Relaxed structures: P63/mmc K3Sb(10-10) on P63/m Ba4Ta2O9(0001)

1 cell of K3Sb(10-10) on 2 of Ba4Ta2O9(0001), with [1-210] along [11-20]; the film is strained by +0.7% and −1.7% in the plane and +0.2% along its normal. The learned potential PET-MAD placed the film on the substrate, for up to three pairs of terminations. DFT then relaxed up to 6 Å on each side of the interface, with the rest of the substrate held and the rest of the film rigid, and the same atoms of each slab alone.

The interface (24 Ba, 30 K, 54 O, 10 Sb and 12 Ta atoms), relaxed in r2SCAN+rVV10:
130
Lattice="6.0695 0 0 0 10.5126 0 0 0 64" pbc="T T F"
Ba 0.036 10.47 6.863
O 2.014 10.033 8.179
O 5.711 1.758 8.348
O 4.799 9.132 8.341
O 1.551 4.026 8.399
O 4.758 4.54 8.429
O 2.607 7.179 8.374
Ba 0.042 6.808 8.694
Ba 3.032 1.915 8.821
Ta 6.051 3.471 9.204
Ta 3.088 8.76 9.182
Ba 3.043 5.264 10.521
O 1.602 8.309 10.647
O 1.175 2.469 10.712
O 4.607 2.931 10.724
O 0.258 5 10.684
O 4.215 7.766 10.678
O 3.35 10.291 10.681
Ba 6.066 0.001 10.778
Ta 0 3.504 12.174
Ta 3.035 8.761 12.174
Ba 3.035 1.752 12.622
Ba 0 7.008 12.622
O 5.654 1.862 13.018
O 1.63 3.966 13.018
O 4.855 4.685 13.018
O 2.619 7.118 13.018
O 4.665 9.222 13.018
O 1.82 9.941 13.018
Ba 0 0 14.793
Ba 3.035 5.256 14.793
O 4.249 0.571 16.567
O 1.405 1.291 16.567
O 3.45 3.394 16.567
O 1.214 5.827 16.567
O 4.439 6.547 16.567
O 0.415 8.651 16.567
Ba 0 3.504 16.963
Ba 3.035 8.761 16.963
Ta 3.035 1.752 17.411
Ta 0 7.008 17.411
Ba 0 0 18.897
O 2.745 0.235 18.897
O 4.494 2.26 18.897
O 1.866 2.762 18.897
Ba 3.035 5.256 18.897
O 5.779 5.491 18.897
O 1.459 7.516 18.897
O 4.9 8.018 18.897
Ta 3.035 1.752 20.383
Ta 0 7.008 20.383
Ba 0 3.504 20.831
Ba 3.035 8.761 20.831
O 4.249 0.571 21.227
O 1.405 1.291 21.227
O 3.45 3.394 21.227
O 1.214 5.827 21.227
O 4.439 6.547 21.227
O 0.415 8.651 21.227
Ba 0 0 23.001
Ba 3.035 5.256 23.001
O 5.654 1.862 24.775
O 1.63 3.966 24.775
O 4.855 4.685 24.775
O 2.619 7.118 24.775
O 4.665 9.222 24.775
O 1.82 9.941 24.775
Ba 3.035 1.752 25.172
Ba 0 7.008 25.172
Ta 6.067 3.504 25.602
Ta 3.037 8.76 25.613
O 1.183 2.527 27.103
O 4.61 3.006 27.094
O 0.269 5.04 27.101
Ba 3.027 5.259 27.119
O 4.213 7.737 27.101
O 1.581 8.213 27.108
O 3.315 10.261 27.11
Ba 0.006 10.506 27.182
Ta 6.063 3.516 28.54
Ta 3.04 8.739 28.575
Ba 3.029 1.722 29.134
Ba 0.004 7.027 29.103
O 5.733 1.877 29.409
O 1.568 4.056 29.489
O 4.808 4.61 29.496
O 2.696 7.099 29.511
O 4.625 9.244 29.46
O 1.801 9.848 29.457
K 6.068 0.002 31.11
Ba 3.034 5.238 31.267
K 6.068 3.32 31.688
K 3.03 8.923 31.902
Sb 3.03 1.864 32.964
Sb 6.056 6.809 33.379
K 6.047 10.247 34.485
K 6.046 3.36 34.778
K 3.017 6.455 35.25
K 3.014 1.301 36.273
Sb 6.05 1.453 37.95
K 6.049 4.962 37.955
K 6.051 8.455 37.959
K 3.017 3.202 39.7
Sb 3.015 6.709 39.706
K 3.013 10.215 39.698
K 6.05 1.453 41.442
K 6.05 6.709 41.445
Sb 3.015 1.453 43.181
K 3.014 4.962 43.186
K 3.016 8.455 43.189
K 6.051 3.202 44.931
Sb 6.05 6.709 44.937
K 6.048 10.215 44.929
K 3.015 1.453 46.672
K 3.015 6.709 46.676
Sb 6.05 1.453 48.411
K 6.049 4.962 48.416
K 6.051 8.455 48.42
K 3.017 3.202 50.161
Sb 3.015 6.709 50.167
K 3.013 10.215 50.16
K 6.05 1.453 51.946
K 6.051 6.701 51.86
K 3.01 4.956 53.626
K 3.003 8.459 53.629
Sb 3.012 1.452 53.791
Sb 6.051 6.714 55.318
K 6.054 3.259 55.393
K 6.043 10.166 55.383
K 3.021 6.718 57.142

The strained slab of P63/mmc K3Sb(10-10) alone (30 K and 10 Sb atoms), relaxed in r2SCAN+rVV10:
40
Lattice="6.0695 0 0 0 10.5126 0 0 0 40.32" pbc="T T F"
K 6.048 1.457 7.079
K 3.008 4.892 8.82
K 3.01 8.52 8.816
Sb 3.009 1.451 8.901
Sb 6.041 6.704 10.422
K 6.042 3.2 10.596
K 6.041 10.204 10.595
K 3.009 6.706 12.253
K 3.01 1.442 12.363
Sb 6.043 1.449 14.048
K 6.042 4.958 14.054
K 6.044 8.451 14.057
K 3.01 3.198 15.798
Sb 3.009 6.705 15.804
K 3.007 10.211 15.797
K 6.043 1.449 17.54
K 6.043 6.705 17.544
Sb 3.009 1.449 19.279
K 3.008 4.958 19.284
K 3.01 8.451 19.288
K 6.045 3.198 21.029
Sb 6.043 6.705 21.035
K 6.041 10.211 21.028
K 3.008 1.449 22.771
K 3.009 6.705 22.774
Sb 6.043 1.449 24.51
K 6.042 4.958 24.515
K 6.044 8.451 24.519
K 3.01 3.198 26.26
Sb 3.009 6.705 26.266
K 3.007 10.211 26.258
K 6.044 1.449 28.044
K 6.045 6.697 27.958
K 3.004 4.952 29.724
K 2.997 8.455 29.727
Sb 3.005 1.449 29.89
Sb 6.044 6.71 31.417
K 6.048 3.255 31.491
K 6.037 10.162 31.482
K 3.014 6.714 33.241
